Relaxed structures from a DFT study of the etch step (*C)3Si(OH) + HF(g) → (*C)2SiF(OH) + *CH (HF breaking the Si-C back bond) on 4H-SiC(0001), with one OH on each top Si atom

They can include metastable forms, forms that only their symmetry keeps from distorting, and reference structures, such as a clean host or a free molecule. Many lattices were held, and may come from another functional. Learned potentials proposed many of the starting structures, and made any amorphous part.

A slab (48 C, 1 F, 25 H, 12 O and 48 Si atoms), relaxed in r2SCAN+rVV10 with the first 36 atoms held:
134
Lattice="10.6518 0 0 -5.3259 9.2248 0 0 0 27.5" pbc="T T F"
H 0 0 6
H 5.326 0 6
H 2.663 1.538 6
H 7.989 1.538 6
H 0 3.075 6
H 5.326 3.075 6
H -2.663 4.613 6
H 2.663 4.613 6
H 0 6.15 6
H 5.326 6.15 6
H -2.663 7.688 6
H 2.663 7.688 6
C 0 0 7.098
C 5.326 0 7.098
C 2.663 1.537 7.098
C 7.989 1.537 7.098
C 0 3.075 7.098
C 5.326 3.075 7.098
C -2.663 4.612 7.098
C 2.663 4.612 7.098
C 0 6.15 7.098
C 5.326 6.15 7.098
C -2.663 7.687 7.098
C 2.663 7.687 7.098
Si 3.551 0 7.729
Si 8.877 0 7.729
Si 0.888 1.537 7.729
Si 6.214 1.537 7.729
Si -1.775 3.075 7.729
Si 3.551 3.075 7.729
Si 0.888 4.612 7.729
Si 6.213 4.612 7.729
Si -1.775 6.15 7.729
Si 3.551 6.15 7.729
Si -4.438 7.687 7.729
Si 0.888 7.687 7.729
C 8.877 0 9.613
C 0.888 1.539 9.614
C 6.213 1.537 9.616
C 3.551 3.074 9.613
C 8.875 3.075 9.616
C 0.887 4.614 9.614
C 6.214 4.613 9.616
C -1.776 6.149 9.616
C 3.552 6.15 9.615
C -4.438 7.688 9.616
C 0.888 7.688 9.615
C -1.776 9.223 9.616
Si 0 0.002 10.242
Si 5.326 0 10.246
Si 2.664 1.537 10.241
Si 7.988 1.536 10.244
Si -0.001 3.077 10.242
Si 5.326 3.075 10.243
Si -2.663 4.612 10.248
Si 2.663 4.612 10.241
Si 0 6.152 10.244
Si 5.328 6.15 10.245
Si -2.663 7.684 10.247
Si 2.664 7.687 10.242
C 0 0.005 12.123
C 5.325 0.001 12.13
C 2.665 1.536 12.122
C 7.988 1.533 12.126
C -0.001 3.079 12.123
C 5.326 3.077 12.125
C -2.663 4.61 12.134
C 2.663 4.61 12.12
C 0 6.154 12.126
C 5.329 6.151 12.128
C -2.664 7.682 12.132
C 2.665 7.686 12.121
Si 1.776 -0.001 12.754
Si -0.889 1.543 12.758
Si 4.44 1.542 12.761
Si 1.775 3.073 12.752
Si 7.101 3.068 12.762
Si -0.885 4.619 12.763
Si 4.437 4.616 12.758
Si 1.778 6.149 12.755
Si 7.101 6.145 12.775
Si -0.888 7.689 12.768
Si 4.44 7.69 12.757
Si 1.776 9.218 12.762
C 1.78 0.001 14.64
C 1.777 3.07 14.639
C 4.44 4.625 14.644
C 1.783 6.147 14.637
C 4.448 7.697 14.641
C 4.444 1.55 14.657
C -0.886 1.553 14.651
C 7.104 3.058 14.651
C -0.878 4.626 14.655
C -3.543 6.138 14.685
C -0.887 7.696 14.666
C 1.777 9.21 14.655
Si 0.009 0.015 15.244
Si 2.673 1.542 15.247
Si 5.334 0.013 15.263
Si 7.998 1.519 15.267
Si 0.013 3.091 15.256
Si 5.336 3.097 15.262
Si -2.646 4.585 15.266
Si 2.669 4.609 15.251
Si 0.014 6.158 15.273
Si 5.324 6.161 15.281
Si -2.661 7.692 15.262
Si 2.676 7.679 15.261
O 0.157 0.07 16.895
O 5.437 0.054 16.916
O 8.099 1.448 16.914
O 2.775 1.52 16.901
O 0.141 3.139 16.908
O 5.441 3.182 16.911
O -2.529 4.484 16.906
O 2.748 4.563 16.9
O 0.011 6.113 16.915
O 5.158 6.225 16.907
O 2.668 7.696 16.909
O -2.704 7.765 16.933
H -3.369 8.41 17.237
H 7.335 1.011 17.325
H -0.641 3.524 17.339
H 4.639 3.537 17.326
H 7.37 4.053 17.34
H 1.893 4.355 17.309
H 0.439 6.871 17.339
H 3.325 7.088 17.291
H 9.996 0.335 17.354
H 4.649 0.412 17.351
H 1.932 1.674 17.354
H 5.865 6.134 17.571
H -2.986 6.67 18.106
F -3.544 6.257 18.77

A slab (48 C, 1 F, 25 H, 12 O and 48 Si atoms), relaxed in r2SCAN+rVV10 with the first 36 atoms held:
134
Lattice="10.6518 0 0 -5.3259 9.2248 0 0 0 27.5" pbc="T T F"
H 0 0 6
H 5.326 0 6
H 2.663 1.538 6
H 7.989 1.538 6
H 0 3.075 6
H 5.326 3.075 6
H -2.663 4.613 6
H 2.663 4.613 6
H 0 6.15 6
H 5.326 6.15 6
H -2.663 7.688 6
H 2.663 7.688 6
C 0 0 7.098
C 5.326 0 7.098
C 2.663 1.537 7.098
C 7.989 1.537 7.098
C 0 3.075 7.098
C 5.326 3.075 7.098
C -2.663 4.612 7.098
C 2.663 4.612 7.098
C 0 6.15 7.098
C 5.326 6.15 7.098
C -2.663 7.687 7.098
C 2.663 7.687 7.098
Si 3.551 0 7.729
Si 8.877 0 7.729
Si 0.888 1.537 7.729
Si 6.214 1.537 7.729
Si -1.775 3.075 7.729
Si 3.551 3.075 7.729
Si 0.888 4.612 7.729
Si 6.213 4.612 7.729
Si -1.775 6.15 7.729
Si 3.551 6.15 7.729
Si -4.438 7.687 7.729
Si 0.888 7.687 7.729
C 3.551 0.001 9.615
C 8.878 0.001 9.613
C 0.886 1.539 9.617
C 6.214 1.535 9.614
C -1.776 3.076 9.616
C 3.551 3.075 9.613
C 0.887 4.612 9.616
C 6.215 4.611 9.615
C -1.775 6.151 9.616
C 3.551 6.151 9.614
C -4.437 7.687 9.615
C 0.887 7.685 9.616
Si 2.662 1.539 10.243
Si 7.989 1.537 10.242
Si -0.002 3.077 10.247
Si 5.326 3.073 10.24
Si -2.661 4.614 10.246
Si 2.663 4.613 10.242
Si -0.001 6.147 10.247
Si 5.326 6.148 10.242
Si -2.662 7.69 10.245
Si 2.663 7.689 10.242
Si -5.325 9.224 10.244
Si 0 9.222 10.244
C 2.662 1.541 12.123
C 7.991 1.538 12.122
C -0.002 3.076 12.132
C 5.327 3.07 12.119
C -2.661 4.617 12.131
C 2.664 4.615 12.121
C -0.001 6.144 12.133
C 5.326 6.145 12.124
C -2.662 7.692 12.129
C 2.663 7.692 12.123
C -5.324 9.221 12.125
C 0 9.219 12.126
Si 1.776 0.007 12.763
Si 7.101 0.005 12.761
Si 4.438 1.532 12.754
Si 9.766 1.532 12.759
Si 1.775 3.081 12.76
Si 7.102 3.076 12.753
Si -0.889 4.611 12.779
Si 4.439 4.604 12.755
Si -3.552 6.157 12.759
Si 1.779 6.155 12.756
Si -0.886 7.681 12.767
Si 4.438 7.682 12.756
C -0.879 1.525 14.644
C 4.442 1.525 14.638
C 1.779 3.089 14.648
C 7.107 3.079 14.636
C 4.444 4.593 14.646
C -3.549 6.167 14.649
C 1.787 6.165 14.636
C 4.444 7.672 14.646
C 1.78 0.015 14.659
C 7.103 0.014 14.656
C -0.891 4.607 14.698
C -0.881 7.671 14.66
Si 8.001 1.546 15.258
Si 2.672 1.552 15.262
Si 0.008 3.06 15.27
Si 5.332 3.056 15.251
Si 2.673 4.63 15.253
Si 7.975 4.621 15.251
Si 0.03 6.146 15.289
Si 5.33 6.132 15.25
Si -2.65 7.704 15.267
Si 2.676 7.703 15.259
Si 0.005 9.214 15.262
Si 5.333 9.208 15.26
O 2.633 1.563 16.914
O 7.967 1.556 16.91
O -0.059 3.052 16.921
O 5.287 3.052 16.904
O 2.769 4.695 16.902
O 7.874 4.656 16.921
O 5.436 6.042 16.904
O 0.29 6.15 16.906
O -2.537 7.756 16.913
O 2.811 7.775 16.904
O -5.24 9.145 16.91
O 0.087 9.187 16.912
H 7.016 5.053 17.195
H 8.665 2.1 17.309
H 3.259 2.191 17.309
H 5.909 2.424 17.306
H 0.585 2.462 17.344
H 1.992 5.138 17.289
H 4.644 5.651 17.312
H 2.015 8.114 17.343
H 4.615 8.749 17.303
H -0.708 8.809 17.323
H -3.316 8.133 17.353
H -0.359 5.901 17.597
H -1.875 4.923 18.103
F -1.282 5.24 18.803

A slab (48 C, 1 F, 25 H, 12 O and 48 Si atoms), relaxed in r2SCAN+rVV10 with the first 36 atoms held:
134
Lattice="10.6518 0 0 -5.3259 9.2248 0 0 0 27.5" pbc="T T F"
H 0 0 6
H 5.326 0 6
H 2.663 1.538 6
H 7.989 1.538 6
H 0 3.075 6
H 5.326 3.075 6
H -2.663 4.613 6
H 2.663 4.613 6
H 0 6.15 6
H 5.326 6.15 6
H -2.663 7.688 6
H 2.663 7.688 6
C 0 0 7.098
C 5.326 0 7.098
C 2.663 1.537 7.098
C 7.989 1.537 7.098
C 0 3.075 7.098
C 5.326 3.075 7.098
C -2.663 4.612 7.098
C 2.663 4.612 7.098
C 0 6.15 7.098
C 5.326 6.15 7.098
C -2.663 7.687 7.098
C 2.663 7.687 7.098
Si 3.551 0 7.729
Si 8.877 0 7.729
Si 0.888 1.537 7.729
Si 6.214 1.537 7.729
Si -1.775 3.075 7.729
Si 3.551 3.075 7.729
Si 0.888 4.612 7.729
Si 6.213 4.612 7.729
Si -1.775 6.15 7.729
Si 3.551 6.15 7.729
Si -4.438 7.687 7.729
Si 0.888 7.687 7.729
C 8.876 0.003 9.616
C 0.887 1.537 9.613
C 6.214 1.538 9.615
C -1.776 3.077 9.616
C 3.553 3.074 9.615
C 0.889 4.612 9.614
C 6.214 4.612 9.617
C -1.777 6.149 9.617
C 3.553 6.151 9.615
C -4.438 7.687 9.616
C 0.888 7.687 9.612
C -1.776 9.223 9.615
Si 0 0 10.244
Si 2.662 1.537 10.24
Si 7.989 1.542 10.247
Si 0 3.075 10.241
Si 5.329 3.075 10.247
Si 2.665 4.613 10.241
Si 0 6.15 10.24
Si 5.328 6.15 10.248
Si -2.664 7.686 10.247
Si 2.664 7.688 10.24
Si 0 9.224 10.24
Si 7.986 4.612 10.251
C 2.661 1.537 12.12
C 7.989 1.545 12.132
C 0 3.074 12.12
C 5.329 3.074 12.133
C 2.666 4.614 12.12
C 7.985 4.613 12.139
C -0.001 6.149 12.119
C 5.33 6.149 12.133
C -2.663 7.686 12.131
C 2.664 7.689 12.117
C -5.326 9.223 12.125
C 0.001 9.223 12.119
Si 1.775 3.077 12.75
Si 1.775 6.152 12.748
Si 1.775 0 12.761
Si 7.103 0.002 12.752
Si -0.886 1.536 12.761
Si 4.437 1.532 12.75
Si 7.101 3.078 12.785
Si -0.887 4.611 12.756
Si 4.439 4.611 12.761
Si -3.549 6.152 12.782
Si -0.885 7.686 12.758
Si 4.437 7.686 12.76
C 7.108 0.004 14.632
C 4.436 1.524 14.636
C 1.781 3.081 14.637
C -0.881 4.608 14.637
C 1.779 6.153 14.631
C -0.878 7.682 14.649
C 4.437 7.682 14.647
C 1.776 0.002 14.651
C -0.882 1.536 14.652
C 7.1 3.081 14.709
C 4.442 4.605 14.653
C -3.545 6.155 14.688
Si 2.663 1.543 15.241
Si 0.015 3.074 15.249
Si 2.669 4.622 15.249
Si 0.016 6.14 15.245
Si 0.012 9.214 15.245
Si 7.998 1.529 15.275
Si 5.312 3.058 15.254
Si -2.633 4.624 15.301
Si 5.326 6.147 15.273
Si -2.651 7.696 15.283
Si 2.664 7.689 15.253
Si 5.324 9.22 15.263
O 10.58 0.04 16.911
O 7.984 1.533 16.927
O 2.765 1.609 16.899
O 5.23 2.941 16.924
O 0.162 3.057 16.896
O -2.361 4.636 16.92
O 2.765 4.662 16.898
O 0.156 6.1 16.896
O 5.371 6.152 16.917
O -2.637 7.681 16.925
O 2.699 7.698 16.902
O -0.008 9.142 16.898
H 4.341 2.634 17.209
H 5.824 0.622 17.328
H 8.558 0.847 17.309
H 1.938 1.899 17.32
H 1.916 4.867 17.32
H -0.683 5.877 17.333
H 4.54 5.88 17.338
H 1.833 7.541 17.308
H -2.067 8.352 17.328
H 5.473 8.422 17.339
H -0.682 3.132 17.367
H 7.577 4.605 17.592
H 5.962 3.606 18.089
F 6.485 4.054 18.77

A slab (48 C, 1 F, 25 H, 12 O and 48 Si atoms), relaxed in r2SCAN+rVV10 with the first 36 atoms held:
134
Lattice="10.6518 0 0 -5.3259 9.2248 0 0 0 27.5" pbc="T T F"
H 0 0 6
H 5.326 0 6
H 2.663 1.538 6
H 7.989 1.538 6
H 0 3.075 6
H 5.326 3.075 6
H -2.663 4.613 6
H 2.663 4.613 6
H 0 6.15 6
H 5.326 6.15 6
H -2.663 7.688 6
H 2.663 7.688 6
C 0 0 7.098
C 5.326 0 7.098
C 2.663 1.537 7.098
C 7.989 1.537 7.098
C 0 3.075 7.098
C 5.326 3.075 7.098
C -2.663 4.612 7.098
C 2.663 4.612 7.098
C 0 6.15 7.098
C 5.326 6.15 7.098
C -2.663 7.687 7.098
C 2.663 7.687 7.098
Si 3.551 0 7.729
Si 8.877 0 7.729
Si 0.888 1.537 7.729
Si 6.214 1.537 7.729
Si -1.775 3.075 7.729
Si 3.551 3.075 7.729
Si 0.888 4.612 7.729
Si 6.213 4.612 7.729
Si -1.775 6.15 7.729
Si 3.551 6.15 7.729
Si -4.438 7.687 7.729
Si 0.888 7.687 7.729
C 3.552 0 9.616
C 8.876 0.002 9.615
C 0.888 1.538 9.614
C 6.213 1.537 9.616
C 3.552 3.076 9.613
C 8.875 3.074 9.617
C 0.887 4.612 9.615
C 6.215 4.612 9.615
C -1.776 6.149 9.615
C 3.551 6.152 9.615
C -4.438 7.687 9.614
C 0.888 7.687 9.616
Si -0.001 0.001 10.241
Si 2.664 1.539 10.24
Si 7.986 1.537 10.248
Si -0.001 3.075 10.243
Si 5.327 3.075 10.245
Si -2.662 4.612 10.247
Si 2.664 4.613 10.241
Si -0.001 6.15 10.244
Si 5.327 6.149 10.244
Si -2.663 7.687 10.243
Si 2.663 7.69 10.244
Si 0.002 9.224 10.246
C -0.001 0.001 12.121
C 2.665 1.541 12.12
C 7.985 1.537 12.134
C -0.002 3.074 12.125
C 5.327 3.075 12.127
C -2.661 4.612 12.131
C 2.663 4.615 12.119
C 5.329 6.147 12.125
C -0.001 6.15 12.125
C -2.665 7.689 12.124
C 2.665 7.692 12.126
C 0.003 9.223 12.131
Si 1.774 0.006 12.748
Si 4.44 1.537 12.758
Si 9.762 1.536 12.759
Si 1.775 3.079 12.751
Si 7.1 3.078 12.771
Si -0.886 4.612 12.767
Si 4.437 4.611 12.76
Si -3.547 6.149 12.764
Si 1.777 6.154 12.754
Si -0.89 7.687 12.76
Si 4.442 7.684 12.756
Si 1.776 9.224 12.777
C 1.777 0.016 14.637
C 4.443 1.535 14.647
C 9.765 1.532 14.649
C 1.778 3.082 14.637
C 1.778 6.158 14.634
C 4.448 7.682 14.642
C 7.105 0 14.686
C 7.102 3.081 14.665
C -0.877 4.609 14.663
C 4.436 4.61 14.651
C -3.541 6.152 14.657
C -0.893 7.688 14.653
Si 2.674 1.554 15.241
Si -2.667 7.702 15.24
Si -5.318 9.219 15.241
Si 8.001 1.548 15.28
Si 0.014 3.066 15.255
Si 5.329 3.075 15.265
Si -2.652 4.613 15.293
Si 2.662 4.623 15.253
Si 5.33 6.145 15.264
Si 0.007 6.152 15.256
Si 2.676 7.683 15.27
Si 0 9.224 15.275
O 2.79 1.59 16.898
O 8.165 1.583 16.919
O 0.164 3.012 16.904
O 5.376 3.074 16.918
O 7.936 4.499 16.916
O 2.695 4.649 16.906
O -0.013 6.103 16.902
O 5.274 6.196 16.911
O 2.716 7.698 16.92
O -2.709 7.819 16.911
O -5.173 9.171 16.895
O 0.028 9.191 16.925
H -3.554 8.23 17.197
H 4.506 0.188 17.338
H 1.961 1.851 17.331
H 4.518 2.859 17.317
H 1.814 4.612 17.311
H 5.564 5.378 17.344
H 0.239 6.929 17.342
H 3.136 6.904 17.29
H 7.372 1.854 17.404
H -0.665 2.786 17.356
H 4.658 8.944 17.361
H -2.284 5.114 17.538
H -2.299 6.949 18.105
F -2.132 6.323 18.823
